Relaxed structures: In(101) on Sr-ended SrZrO3(010) (orthorhombic perovskite structure)

The metal film is strained to fit the substrate, and the learned potential PET-MAD placed it. DFT then relaxed the substrate's upper half and the film's two nearest planes, with the rest of the film rigid.

The interface (56 In, 48 O, 16 Sr and 16 Zr atoms), relaxed in r2SCAN+rVV10:
136
Lattice="0 5.8243 0 -23.1043 0 0 0 0 28.3969" pbc="T T F"
O -21.512 1.309 5.5
O -15.736 1.309 5.5
O -9.96 1.309 5.5
O -4.184 1.309 5.5
O -21.809 4.221 5.501
O -16.033 4.221 5.501
O -10.257 4.221 5.501
O -4.481 4.221 5.501
Zr -23.042 0.031 5.811
Zr -17.266 0.031 5.811
Zr -11.49 0.031 5.811
Zr -5.714 0.031 5.811
Zr -20.278 2.943 5.811
Zr -14.502 2.943 5.811
Zr -8.726 2.943 5.811
Zr -2.95 2.943 5.811
O -18.672 1.547 6.087
O -12.896 1.547 6.087
O -7.12 1.547 6.087
O -1.344 1.547 6.087
O -18.873 4.459 6.087
O -13.097 4.459 6.087
O -7.321 4.459 6.087
O -1.545 4.459 6.087
Sr -20.177 0.181 7.75
Sr -14.401 0.181 7.75
Sr -8.625 0.181 7.75
Sr -2.849 0.181 7.75
O -20.651 2.802 7.75
O -14.875 2.802 7.75
O -9.099 2.802 7.75
O -3.323 2.802 7.75
Sr -17.367 3.093 7.75
Sr -11.591 3.093 7.75
Sr -5.815 3.093 7.75
Sr -0.039 3.093 7.75
O -22.67 5.714 7.75
O -16.893 5.714 7.75
O -11.117 5.714 7.75
O -5.341 5.714 7.75
O -6.986 1.701 9.547
O -1.209 1.698 9.548
O -19.006 4.613 9.547
O -1.679 4.61 9.548
O -18.542 1.691 9.58
O -12.754 1.697 9.563
O -13.239 4.609 9.563
O -7.451 4.604 9.579
Zr -5.762 0.007 9.844
Zr -20.23 2.919 9.844
Zr -14.446 2.899 9.844
Zr -8.675 2.9 9.841
Zr -2.889 2.906 9.836
Zr -17.316 5.812 9.841
Zr -11.546 5.811 9.844
Zr 0.001 5.819 9.835
O -21.435 1.239 10.101
O -15.637 1.213 10.101
O -9.871 1.21 10.125
O -4.095 1.232 10.113
O -21.897 4.144 10.112
O -16.122 4.122 10.125
O -10.355 4.126 10.102
O -4.557 4.151 10.103
Sr -11.572 2.715 11.741
Sr -5.843 2.786 11.702
Sr -14.42 5.628 11.741
Sr -20.149 5.697 11.699
Sr -17.395 2.712 11.767
Sr -0.053 2.721 11.757
Sr -8.597 5.623 11.769
Sr -2.834 5.633 11.758
O -17.672 0.113 11.862
O -11.927 0.114 11.879
O -6.132 0.139 11.867
O -0.375 0.12 11.856
O -14.065 3.025 11.879
O -8.317 3.026 11.861
O -2.509 3.032 11.855
O -19.861 3.051 11.867
In -3.253 2.72 14.08
In -22.737 5.633 14.079
In -5.738 0.379 14.242
In -14.169 2.884 14.214
In -20.258 3.288 14.241
In -17.874 5.581 14.245
In -11.825 5.799 14.213
In -8.11 2.665 14.251
In -11.064 2.859 15.123
In -14.924 5.77 15.123
In -17.226 2.604 15.175
In -0.341 2.645 15.167
In -8.774 5.511 15.177
In -2.544 5.556 15.167
In -5.572 1.523 17.304
In -20.421 4.42 17.296
In -18.919 1.484 17.413
In -7.074 4.407 17.416
In -21.995 1.446 17.459
In -12.288 1.471 17.468
In -8.788 1.719 17.505
In -2.405 1.69 17.51
In -13.707 4.38 17.47
In -3.996 4.37 17.463
In -17.204 4.625 17.507
In -0.482 4.598 17.511
In -15.442 1.734 17.576
In -10.553 4.649 17.578
In -20.423 0.782 20.076
In -17.122 0.782 20.076
In -13.822 0.782 20.076
In -10.521 0.782 20.076
In -7.22 0.782 20.076
In -3.92 0.782 20.076
In -0.619 0.782 20.076
In -22.073 3.694 20.076
In -18.772 3.694 20.076
In -15.472 3.694 20.076
In -12.171 3.694 20.076
In -8.871 3.694 20.076
In -5.57 3.694 20.076
In -2.269 3.694 20.076
In -20.423 2.535 22.775
In -17.122 2.535 22.775
In -13.822 2.535 22.775
In -10.521 2.535 22.775
In -7.22 2.535 22.775
In -3.92 2.535 22.775
In -0.619 2.535 22.775
In -22.073 5.447 22.775
In -18.772 5.447 22.775
In -15.472 5.447 22.775
In -12.171 5.447 22.775
In -8.871 5.447 22.775
In -5.57 5.447 22.775
In -2.269 5.447 22.775

The strained film alone (56 In atoms), relaxed in r2SCAN+rVV10:
56
Lattice="0 5.8243 0 -23.1043 0 0 0 0 28.3969" pbc="T T F"
In -13.815 2.661 14.841
In -3.894 2.679 14.813
In -12.19 5.567 14.848
In -20.418 2.643 14.857
In -17.111 2.667 14.858
In -10.512 2.655 14.861
In -7.207 2.677 14.881
In -0.615 2.683 14.866
In -5.585 5.544 14.856
In -22.07 5.596 14.872
In -18.788 5.591 14.866
In -15.489 5.574 14.865
In -8.895 5.579 14.858
In -2.281 5.59 14.856
In -22.075 1.686 17.496
In -18.778 1.689 17.495
In -15.48 1.687 17.508
In -12.172 1.677 17.491
In -8.86 1.688 17.51
In -5.563 1.692 17.501
In -2.261 1.694 17.504
In -20.433 4.599 17.502
In -17.129 4.599 17.508
In -13.814 4.59 17.484
In -10.509 4.593 17.509
In -7.214 4.611 17.493
In -3.914 4.603 17.497
In -0.633 4.609 17.51
In -20.423 0.782 20.076
In -17.122 0.782 20.076
In -13.822 0.782 20.076
In -10.521 0.782 20.076
In -7.22 0.782 20.076
In -3.92 0.782 20.076
In -0.619 0.782 20.076
In -22.073 3.694 20.076
In -18.772 3.694 20.076
In -15.472 3.694 20.076
In -12.171 3.694 20.076
In -8.871 3.694 20.076
In -5.57 3.694 20.076
In -2.269 3.694 20.076
In -20.423 2.535 22.775
In -17.122 2.535 22.775
In -13.822 2.535 22.775
In -10.521 2.535 22.775
In -7.22 2.535 22.775
In -3.92 2.535 22.775
In -0.619 2.535 22.775
In -22.073 5.447 22.775
In -18.772 5.447 22.775
In -15.472 5.447 22.775
In -12.171 5.447 22.775
In -8.871 5.447 22.775
In -5.57 5.447 22.775
In -2.269 5.447 22.775

The substrate's slab alone (48 O, 16 Sr and 16 Zr atoms), relaxed in r2SCAN+rVV10:
80
Lattice="0 5.8243 0 -23.1043 0 0 0 0 28.3969" pbc="T T F"
O -21.512 1.309 5.5
O -15.736 1.309 5.5
O -9.96 1.309 5.5
O -4.184 1.309 5.5
O -21.809 4.221 5.501
O -16.033 4.221 5.501
O -10.257 4.221 5.501
O -4.481 4.221 5.501
Zr -23.042 0.031 5.811
Zr -17.266 0.031 5.811
Zr -11.49 0.031 5.811
Zr -5.714 0.031 5.811
Zr -20.278 2.943 5.811
Zr -14.502 2.943 5.811
Zr -8.726 2.943 5.811
Zr -2.95 2.943 5.811
O -18.672 1.547 6.087
O -12.896 1.547 6.087
O -7.12 1.547 6.087
O -1.344 1.547 6.087
O -18.873 4.459 6.087
O -13.097 4.459 6.087
O -7.321 4.459 6.087
O -1.545 4.459 6.087
Sr -20.177 0.181 7.75
Sr -14.401 0.181 7.75
Sr -8.625 0.181 7.75
Sr -2.849 0.181 7.75
O -20.651 2.802 7.75
O -14.875 2.802 7.75
O -9.099 2.802 7.75
O -3.323 2.802 7.75
Sr -17.367 3.093 7.75
Sr -11.591 3.093 7.75
Sr -5.815 3.093 7.75
Sr -0.039 3.093 7.75
O -22.67 5.714 7.75
O -16.893 5.714 7.75
O -11.117 5.714 7.75
O -5.341 5.714 7.75
O -18.495 1.727 9.578
O -12.719 1.727 9.578
O -6.943 1.727 9.578
O -1.167 1.727 9.578
O -19.045 4.639 9.578
O -13.269 4.639 9.578
O -7.493 4.639 9.578
O -1.716 4.639 9.578
Zr -20.234 2.882 9.86
Zr -14.458 2.882 9.86
Zr -8.681 2.882 9.86
Zr -2.905 2.882 9.86
Zr -23.084 5.793 9.86
Zr -17.308 5.793 9.86
Zr -11.532 5.793 9.86
Zr -5.756 5.793 9.86
O -21.364 1.152 10.101
O -15.588 1.152 10.101
O -9.812 1.152 10.101
O -4.036 1.152 10.101
O -21.951 4.065 10.102
O -16.175 4.065 10.102
O -10.399 4.065 10.102
O -4.623 4.065 10.102
Sr -17.449 2.667 11.697
Sr -11.673 2.667 11.697
Sr -5.897 2.667 11.697
Sr -0.121 2.667 11.697
Sr -20.093 5.579 11.698
Sr -14.317 5.579 11.698
Sr -8.54 5.579 11.698
Sr -2.764 5.579 11.698
O -17.688 0.157 11.855
O -11.912 0.157 11.855
O -6.136 0.157 11.855
O -0.359 0.157 11.855
O -19.851 3.07 11.855
O -14.075 3.07 11.855
O -8.299 3.07 11.855
O -2.523 3.07 11.855

The strained film alone (56 In atoms), relaxed in r2SCAN+rVV10:
56
Lattice="0 5.8243 0 -23.1043 0 0 0 0 28.3969" pbc="T T F"
In -20.416 2.327 14.208
In -17.115 2.327 14.208
In -13.815 2.327 14.208
In -10.514 2.327 14.208
In -7.213 2.327 14.208
In -3.913 2.327 14.208
In -0.612 2.327 14.208
In -22.066 5.239 14.208
In -18.766 5.239 14.208
In -15.465 5.239 14.208
In -12.164 5.239 14.208
In -8.864 5.239 14.208
In -5.563 5.239 14.208
In -2.263 5.239 14.208
In -22.067 1.202 16.862
In -18.767 1.202 16.862
In -15.466 1.202 16.862
In -12.166 1.202 16.862
In -8.865 1.202 16.862
In -5.564 1.202 16.862
In -2.264 1.202 16.862
In -20.417 4.114 16.862
In -17.116 4.114 16.862
In -13.816 4.114 16.862
In -10.515 4.114 16.862
In -7.215 4.114 16.862
In -3.914 4.114 16.862
In -0.613 4.114 16.862
In -20.417 0.106 19.412
In -17.116 0.106 19.412
In -13.816 0.106 19.412
In -10.515 0.106 19.412
In -7.214 0.106 19.412
In -3.914 0.106 19.412
In -0.613 0.106 19.412
In -22.067 3.018 19.412
In -18.767 3.018 19.412
In -15.466 3.018 19.412
In -12.165 3.018 19.412
In -8.865 3.018 19.412
In -5.564 3.018 19.412
In -2.263 3.018 19.412
In -20.417 1.859 22.111
In -17.116 1.859 22.111
In -13.816 1.859 22.111
In -10.515 1.859 22.111
In -7.214 1.859 22.111
In -3.914 1.859 22.111
In -0.613 1.859 22.111
In -22.067 4.771 22.111
In -18.767 4.771 22.111
In -15.466 4.771 22.111
In -12.165 4.771 22.111
In -8.865 4.771 22.111
In -5.564 4.771 22.111
In -2.263 4.771 22.111
